Relaxed structures: amorphous Ta53La38Ti9 oxide

A learned potential made each cell by melting and quenching, and DFT then relaxed it at 0 K.

A cell of the glass, with its volume free (La13O68Ta17Ti3), relaxed in r2SCAN+rVV10:
101
Lattice="11.2729 0 0 0 11.2729 0 0 0 11.2729" pbc="T T T"
O 1.133 8.265 0.041
O 8.196 3.563 0.31
La 4.789 2.602 0.499
Ta 1.658 9.972 0.49
O 9.949 5.753 0.553
La 9.942 8.115 0.59
O 2.699 3.706 0.682
Ta 6.321 8.798 0.912
O 7.804 0.888 1.211
O 7.693 7.578 1.38
O 5.027 7.445 1.478
O 11.08 10.039 1.547
O 1.626 0.825 1.603
O 10.297 1.809 1.71
La 6.563 5.469 1.738
O 0.557 4.27 1.935
O 2.594 6.462 1.943
Ta 8.453 2.605 2.204
O 2.736 9.853 2.177
O 4.459 1.169 2.322
Ta 2.508 4.673 2.321
O 6.598 2.931 2.363
Ti 10.527 5.324 2.524
O 5.977 9.676 2.523
Ta 11.154 0.305 2.577
O 4.385 4.374 2.65
O 10.706 7.225 2.627
O 8.936 4.41 2.656
Ta 2.97 0.365 3.123
La 6.376 0.426 3.663
La 3.986 8.295 3.65
O 9.759 11.115 3.712
O 8.47 1.947 3.963
O 6.652 5.828 4.009
O 1.158 11.166 3.969
O 2.112 4.256 4.168
O 11.002 5.491 4.334
O 2.751 1.872 4.406
O 3.978 10.64 4.352
O 1.509 8.175 4.499
Ta 11.147 7.373 4.576
O 9.648 8.627 4.592
O 11.151 2.159 4.867
La 4.811 3.707 4.902
O 6.521 8.527 5.166
Ta 9.707 0.948 5.335
O 5.772 1.701 5.456
O 4.533 6.432 5.462
Ta 1.568 2.956 5.551
O 7.936 11.04 5.552
Ta 8.247 9.067 5.739
Ta 6.563 6.415 5.77
O 3.674 8.815 6.119
La 2.082 10.526 6.196
O 10.795 11.098 6.356
O 2.884 4.037 6.537
O 6.455 4.652 6.462
O 8.172 7.18 6.514
O 10.823 7.17 6.532
O 9.058 2.034 6.84
O 2.044 1.575 6.894
O 0.266 3.899 6.97
O 2.053 6.651 7.015
Ta 3.848 7.284 7.13
La 6.728 1.175 7.495
O 8.706 9.54 7.499
O 5.796 6.977 7.652
O 1.075 9.186 7.992
O 4.824 2.629 8.078
Ta 10.22 3.089 8.065
Ti 2.185 4.88 8.111
Ta 0.382 7.471 8.168
O 3.787 11.174 8.181
Ti 3.28 1.819 8.485
O 8.498 3.852 8.695
O 3.775 5.646 8.652
O 3.752 8.421 8.727
La 10.5 10.657 8.736
O 11.109 1.658 8.759
O 6.349 10.391 8.756
La 6 4.645 8.856
La 7.57 8.123 8.917
O 2.14 3.336 9.033
O 1.149 6.073 9.251
O 10.19 7.983 9.303
O 8.632 0.569 9.435
Ta 4.594 9.988 9.486
O 10.735 3.964 9.799
O 7.803 6.028 10.017
O 6.346 1.752 10.098
O 3.259 1.466 10.267
O 5.583 8.253 10.37
Ta 9.087 4.722 10.481
O 0.762 11.106 10.538
Ta 7.34 0.275 10.752
La 3.507 6.86 10.9
O 3.29 9.772 10.867
La 1.008 2.338 10.976
O 7.985 9.578 11.044
O 5.208 4.937 11.053
O 5.622 10.631 11.217

A cell of the glass, with its volume free (La12O69Ta18Ti3), relaxed in r2SCAN+rVV10:
102
Lattice="11.3306 0 0 0 11.3306 0 0 0 11.3306" pbc="T T T"
O 1.807 1.292 0.029
O 10.92 4.006 0.021
O 2.178 4.127 0.091
Ti 9.587 2.71 0.264
La 0.402 6.209 0.281
O 8.166 1.21 0.387
O 7.378 7.583 0.441
La 4.215 5.513 0.681
O 4.618 3.207 0.825
O 9.328 6.026 0.791
O 6.276 10.368 0.962
Ta 9.168 8.015 1.218
O 8.946 9.936 1.304
O 6.66 5.131 1.515
O 3.636 11.302 1.514
O 2.355 7.001 1.56
Ta 7.628 0.049 1.785
O 9.93 2.47 2
La 2.926 2.355 2.076
O 0.014 11.215 2.125
O 5.139 7.345 2.328
O 10.616 7.843 2.507
O 6.324 1.297 2.606
O 0.686 5.369 2.667
Ta 6.604 6.367 2.903
La 4.891 9.654 2.877
O 0.797 2.846 3.019
O 8.202 7.412 3.063
O 8.924 0.614 3.216
O 3.33 5.043 3.186
Ta 10.862 1.288 3.307
Ta 2.114 6.473 3.347
O 7.238 10.148 3.539
O 2.669 8.455 3.776
O 9.566 5.239 3.926
O 1.653 0.684 3.996
La 0.588 9.633 3.95
Ta 11.164 4.219 4.051
O 3.889 2.278 4.213
Ti 5.845 1.439 4.359
O 6.095 5.613 4.446
Ta 9.767 7.142 4.361
O 4.597 0.009 4.539
O 0.324 7.031 4.616
O 9.58 9.059 4.582
O 10.356 2.644 4.798
Ta 8.573 10.735 4.813
O 10.502 0.022 4.867
O 5.062 8.593 5.181
O 6.07 2.999 5.279
O 7.306 0.813 5.388
Ta 2.988 0.895 5.364
La 4.272 4.464 5.443
O 2.851 6.565 5.359
O 0.811 4.534 5.603
Ta 3.389 8.411 5.733
O 2.554 10.174 5.74
O 8.838 6.88 6.01
O 2.934 2.607 6.521
O 1.266 0.71 6.571
O 0.71 8.72 6.647
O 8.438 10.201 6.727
O 4.128 0.452 7.069
La 0.135 2.71 7.134
La 7.481 2.746 7.059
O 9.409 4.246 7.338
Ta 1.071 10.361 7.438
O 9.529 1.503 7.456
O 6.861 5.16 7.491
La 1.279 6.321 7.465
O 4.002 5.494 7.685
Ta 8.864 5.969 7.703
O 3.217 8.137 7.695
Ta 3.74 1.828 8.222
O 10.496 6.64 8.193
Ta 8.835 11.241 8.224
O 5.233 2.933 8.407
O 6.118 7.736 8.355
O 10.888 10.773 8.491
Ta 5.542 5.994 8.608
O 7.282 0.888 8.671
O 2.342 10.297 8.785
O 1.936 2.042 8.911
O 0.774 4.261 8.932
O 8.169 6.279 9.516
Ta 2.988 8.452 9.61
O 1.573 7.24 9.731
O 8.716 10.194 9.822
O 4.197 1.003 9.983
O 4.259 7.097 10.109
La 6.613 9.129 10.157
O 5.92 5.061 10.29
O 10.694 1.738 10.427
Ta 1.027 3.045 10.389
O 4.308 9.709 10.441
La 6.129 2.469 10.724
O 8.202 3.772 10.911
O 1.853 9.646 11.094
La 10.838 10.614 11.076
Ta 3.07 11.151 11.105
Ti 7.796 5.605 11.171
O 10.443 8.26 11.208

A cell of the glass, with its volume free (La13O68Ta17Ti3), relaxed in r2SCAN+rVV10:
101
Lattice="11.3882 0 0 0 11.3882 0 0 0 11.3882" pbc="T T T"
O 4.277 1.514 0.16
O 5.15 4.22 0.231
O 0.095 4.643 0.342
O 0.744 1.919 0.423
O 3.87 10.062 0.463
O 7.677 4.501 0.656
O 6.95 10.469 0.725
Ta 1.482 3.61 0.935
Ti 4.168 5.826 1.013
O 7.342 7.384 1.095
O 0.095 10.087 1.148
La 2.221 0.18 1.201
O 3.793 7.631 1.399
La 9.57 3.05 1.628
O 7.275 1.75 1.725
O 2.816 4.898 1.73
O 2.812 2.297 2.238
La 5.381 2.887 2.227
O 5.538 5.859 2.232
Ta 7.673 5.878 2.225
Ta 7.631 11.367 2.193
O 9.457 5.408 2.309
La 5.667 8.67 2.262
O 9.48 0.735 2.383
O 8.8 9.713 2.636
Ti 10.69 10.812 2.69
O 0.707 3.665 2.818
O 0.757 0.399 3.053
O 6.264 10.866 3.423
O 7.103 4.45 3.529
O 10.69 7.448 3.6
O 7.825 7.283 3.669
Ta 2.364 3.274 3.898
O 9.483 3.292 3.965
O 4.171 3.749 3.969
Ta 9.328 8.477 4.101
O 2.918 9.758 4.102
O 4.834 7.796 4.157
La 10.82 5.18 4.348
O 10.613 10.079 4.418
O 6.904 1.763 4.53
O 1.88 4.834 5.011
O 4.212 0.967 5.132
Ta 7.851 3.331 5.099
La 5.234 5.58 5.061
La 1.373 11.104 5.212
O 1.951 2.11 5.284
Ta 3.816 8.744 5.437
Ta 6.115 0.199 5.492
O 7.765 10.872 5.917
O 8.978 5.261 6.011
O 9.254 8.217 5.984
O 5.143 9.902 6.033
O 6.488 4.057 6.112
O 11.301 4.146 6.515
O 3.924 7.086 6.473
O 2.069 9.028 6.505
O 8.864 2.738 6.603
O 3.724 3.626 6.675
O 6.694 6.682 6.848
Ta 3.726 1.656 6.872
Ta 1.839 4.153 6.964
O 5.653 1.089 7.13
Ti 8.405 6.976 7.142
O 2.82 0.016 7.347
La 9.325 10.31 7.538
O 0.27 10.998 7.468
Ta 9.676 4.148 7.624
O 1.8 2.476 7.848
O 1.915 5.499 8.192
Ta 1.69 9.845 8.192
O 9.594 5.981 8.345
O 8.247 8.374 8.337
O 9.528 1.207 8.376
La 5.008 6.777 8.511
O 0.386 8.586 8.814
O 4.03 1.672 8.9
O 10.918 3.78 9.033
O 8.2 3.624 9.085
O 3.307 9.119 9.092
O 5.215 4.355 9.165
La 0.223 1.491 9.372
O 7.395 11.191 9.358
Ta 8.139 1.551 9.6
La 0.196 6.066 9.793
O 7.043 6.201 9.839
O 9.91 10.258 10.044
La 5.167 11.088 9.975
O 1.365 10.774 10.071
O 6.395 2.288 10.25
Ta 4.275 2.935 10.25
Ta 6.866 4.439 10.271
O 5.45 8.617 10.299
O 3.833 6.452 10.608
La 7.958 8.593 10.59
O 2.556 3.625 10.662
Ta 11.329 9.294 10.753
O 9.266 1.669 11.013
O 10.273 7.757 10.993
O 1.612 8.098 11.036
Ta 3.491 8.371 10.965

A cell of the glass, with its volume free (La12O69Ta18Ti3), relaxed in r2SCAN+rVV10:
102
Lattice="11.2209 0 0 0 11.2209 0 0 0 11.2209" pbc="T T T"
O 3.637 6.28 0.021
Ta 8.057 10.306 0.136
La 0.314 10.955 0.161
Ta 1.71 5.87 0.251
Ti 3.689 9.722 0.304
O 4.575 0.055 0.442
La 8.79 2.502 0.362
O 8.153 4.835 0.526
O 7.069 0.87 0.717
O 2.066 1.385 0.72
O 2.451 4.031 1.005
La 9.421 6.749 1.063
O 5.438 4.818 1.3
O 0.182 5.516 1.322
O 6.85 9.341 1.305
O 10.678 1.807 1.445
O 4.463 8.464 1.626
O 11.063 8.652 1.737
O 2.398 9.946 1.727
Ta 4.45 6.501 1.753
O 9.08 10.795 1.848
O 2.275 7.037 1.942
O 6.159 6.939 2.651
La 3.338 1.102 2.784
Ta 1.424 8.664 2.854
Ta 6.016 8.875 2.962
O 5.393 2.009 3.086
O 8.609 2.888 3.124
Ta 9.683 9.574 3.162
Ta 10.685 2.358 3.252
O 9.217 7.734 3.274
O 1.315 2.492 3.393
O 3.888 5.707 3.35
O 0.284 10.312 3.416
O 4.941 10.369 3.534
La 1.631 4.964 3.623
O 7.578 9.642 3.662
La 5.711 4.197 3.772
La 7.192 0.829 3.911
O 10.57 4.12 4.117
O 0.774 7.223 4.105
O 10.062 1.321 4.642
O 3.429 3.342 4.634
O 2.145 9.164 4.618
O 8.005 5.393 4.793
Ta 8.787 3.779 5.044
O 5.916 8.092 5.038
O 9.464 10.025 4.963
O 2.563 0.649 5.105
O 7.143 2.837 5.341
La 8.352 7.864 5.528
La 4.108 10.128 5.83
Ta 1.396 7.726 5.949
La 0.215 10.964 5.866
O 5.332 5.112 5.973
O 1.552 5.724 6.018
O 3.438 7.523 6.021
O 6.512 11.208 6.046
Ta 2.814 2.332 6.062
Ti 5.075 6.876 6.195
O 10.964 8.59 6.258
O 0.964 2.171 6.704
O 4.271 1.626 6.91
O 9.416 3.498 6.853
O 9.119 6.386 7.265
O 2.2 9.323 7.298
O 2.976 3.909 7.434
O 8.04 9.345 7.619
O 10.168 0.719 7.721
La 5.616 3.486 7.729
Ta 6.718 10.686 7.826
Ta 1.803 5.319 7.949
O 0.91 7.198 7.931
O 5.702 7.15 7.888
O 5.111 9.878 7.883
Ta 10.84 2.345 8.14
O 0.079 4.51 8.057
Ta 9.301 4.988 8.515
O 3.094 6.663 8.611
O 6.4 1.311 8.661
La 9.894 8.277 8.686
O 7.487 4.688 8.993
Ta 2.059 8.644 9.101
O 0.375 9.595 9.265
O 9.632 3.142 9.446
O 4.988 4.94 9.494
Ti 4.803 6.86 9.458
O 0.945 2.032 9.574
O 1.791 4.644 9.917
O 9.808 6.147 9.87
O 3.944 8.53 10.024
O 6.685 10.54 9.987
O 4.037 2.181 10.126
O 2.375 10.231 10.34
Ta 5.769 1.144 10.522
O 1.24 7.406 10.498
O 9.368 0.285 10.58
O 6.428 2.932 10.739
Ta 2.354 2.761 10.75
O 6.209 6.815 10.775
Ta 6.458 4.914 10.864
O 9.051 8.749 10.933

A cell of the glass, with its volume free (La13O68Ta17Ti3), relaxed in r2SCAN+rVV10:
101
Lattice="11.2924 0 0 0 11.2924 0 0 0 11.2924" pbc="T T T"
O 4.823 7.75 0.004
Ta 3.178 1.9 0.071
O 3.642 5.497 0.136
Ta 2.884 7.402 0.235
La 8.038 4.327 0.277
O 4.786 3.141 0.415
O 1.162 6.326 0.357
O 10.651 8.418 0.363
O 9.548 2.319 0.585
La 6.429 0.988 1.134
O 1.719 2.603 1.055
Ta 10.751 6.775 1.122
O 6.126 5.396 1.212
O 0.268 10.736 1.174
O 3.943 0.855 1.557
Ta 4.408 4.671 1.675
La 9.372 9.981 1.753
O 2.689 8.114 1.946
La 6.458 7.596 2.022
O 6.436 10.036 2.056
O 7.426 2.965 2.157
O 9.029 7.359 2.182
O 2.383 4.922 2.323
O 8.719 0.717 2.516
O 9.293 4.633 2.556
Ta 9.149 2.502 2.851
O 3.977 3.129 2.852
Ta 1.667 3.191 2.916
La 1.701 10.386 2.855
O 11.135 2.913 3.021
O 11.255 6.545 3.041
O 4.724 5.889 3.284
Ti 4.068 1.341 3.505
O 5.944 1.036 3.554
O 2.125 1.425 3.573
Ta 9.373 6.1 3.746
O 10.763 9.798 3.691
O 7.419 6.145 3.827
O 4.01 10.719 3.815
Ta 5.907 10.232 3.923
La 2.45 6.647 3.977
O 8.004 9.62 4.001
O 5.545 8.407 4.296
O 8.915 2.394 4.728
O 1.989 3.987 4.757
O 1.955 8.849 4.75
Ta 5.899 5.959 5.048
Ta 9.552 9.473 5.039
O 10.134 5.074 5.242
O 9.288 7.544 5.219
O 4.111 2.111 5.312
La 6.739 1.954 5.633
O 6.114 4.241 5.565
O 6.194 10.793 5.716
O 4.194 6.544 5.841
O 0.949 11.23 5.83
O 9.217 10.946 6.095
O 1.51 6.234 6.234
Ta 2.763 3.037 6.26
Ti 0.191 4.961 6.441
O 6.866 6.89 6.379
Ta 1.372 9.524 6.411
O 10.959 8.843 6.63
La 10.476 1.316 6.861
O 0.803 3.244 6.898
La 5.519 8.854 6.933
O 3.509 4.402 7.248
O 2.922 8.406 7.253
Ta 3.036 6.53 7.544
O 2.764 1.643 7.6
La 9.007 7.049 7.579
O 5.796 2.126 7.808
O 10.7 5.493 7.934
O 1.804 10.424 8.201
O 7.308 10.376 8.189
O 4.769 10.75 8.211
O 8.35 1.347 8.274
O 4.632 6.658 8.672
O 6.912 8.012 8.727
Ta 3.199 0.279 8.765
Ta 6.517 0.733 8.93
O 1.981 5.994 8.956
O 9.511 8.75 9.072
O 10.899 0.974 9.207
La 4.84 3.841 9.27
O 9.728 3.439 9.497
O 6.675 5.361 9.825
Ta 7.92 9.475 9.826
O 4.599 1.324 9.929
O 2.671 3.185 9.98
La 0.605 4.468 10.021
Ti 5.991 7.017 9.981
Ta 9.342 1.716 10.056
La 0.29 10.114 10.234
O 7.254 2.028 10.361
O 2.214 8.64 10.394
O 2.335 0.36 10.51
O 6.477 10.782 10.488
O 9.059 10.868 10.712
O 7.442 8.103 11.123
O 9.974 5.579 11.219

A cell of the glass, with its volume free (La12O69Ta18Ti3), relaxed in r2SCAN+rVV10:
102
Lattice="11.381 0 0 0 11.381 0 0 0 11.381" pbc="T T T"
La 1.191 2.722 0.237
Ta 1.783 10.04 0.183
O 4.845 0.359 0.44
O 9.614 0.227 0.485
O 6.669 9.895 0.609
Ta 6.994 7.861 0.703
O 5.597 2.868 0.835
O 7.728 6.094 0.815
O 10.398 7.096 0.869
O 1.972 7.604 0.86
Ta 0.662 6.235 0.989
Ta 4.184 4.173 1.062
O 2.338 4.799 1.209
La 7.701 2.482 1.749
O 3.095 10.352 1.781
O 5.326 7.568 1.911
O 0.656 10.293 1.857
O 3.247 2.188 2.043
Ta 10.49 0.194 2.076
Ti 4.106 0.65 2.137
O 9.774 3.831 2.114
O 0.168 1.745 2.153
O 7.705 8.204 2.491
O 4.74 4.903 2.671
O 0.303 5.596 2.732
La 9.199 6.21 2.812
O 5.811 0.793 2.952
O 9.041 1.185 3.08
Ta 2.118 9.803 3.431
O 10.013 10.37 3.54
O 6.92 3.546 3.601
Ta 11.001 3.594 3.624
Ta 6.072 7.733 3.604
O 0.672 8.417 3.633
La 2.782 5.808 3.715
O 3.219 8.482 4.008
O 3.606 11.352 3.982
O 1.478 3.779 4.076
O 7.257 6.251 4.164
O 5.762 9.401 4.395
O 10.857 2.015 4.701
Ta 5.949 4.707 4.691
O 10.021 4.684 4.744
O 4.945 6.61 4.719
O 9.55 7.708 4.74
Ta 5.675 11.339 4.67
Ta 10.743 9.086 4.817
O 7.51 0.016 4.992
O 1.276 10.55 4.975
Ta 9.258 0.843 5.051
O 4.206 4.038 5.062
La 2.762 2.172 5.229
O 5.268 1.504 5.751
O 2.444 6.515 5.911
O 10.199 10.828 5.969
O 8.832 2.107 6.296
O 6.892 4.608 6.302
O 0.077 8.618 6.54
La 3.573 8.573 6.527
La 8.923 6.215 6.637
O 4.934 10.533 6.571
O 0.974 1.203 6.803
Ti 0.641 10.899 6.895
O 2.105 3.757 7.025
O 0.003 5.455 7.137
O 7.625 8.129 7.219
Ta 1.782 5.651 7.385
O 3.401 1.625 7.546
La 10.918 2.976 7.536
Ta 5.159 0.698 7.633
O 1.951 9.891 7.712
O 6.972 0.867 7.895
La 7.474 3.202 8.182
O 4.847 7.694 8.226
O 9.291 4.567 8.331
O 10.866 10.425 8.429
O 1.788 7.31 8.481
Ta 0.264 8.649 8.556
O 10.219 7.498 8.713
Ta 3.054 3.107 8.767
Ta 6.703 7.838 8.775
O 5.15 2.739 8.886
O 3.072 5.053 8.867
O 7.207 6.042 8.948
O 9.508 1.895 8.993
O 6.519 9.895 9.227
O 1.302 2.709 9.297
O 4.718 0.274 9.49
La 8.759 11.337 9.523
La 9.3 5.983 10.292
La 3.472 6.999 10.312
O 8.032 8.084 10.431
O 0.656 9.033 10.413
O 7.108 1.677 10.577
Ti 5.344 1.857 10.619
O 3.455 2.915 10.741
O 5.52 8.048 10.722
O 3.434 9.515 10.674
Ta 5.319 10.11 10.693
O 0.249 5.07 10.943
O 1.54 0.357 11.058
O 4.79 5.392 11.248
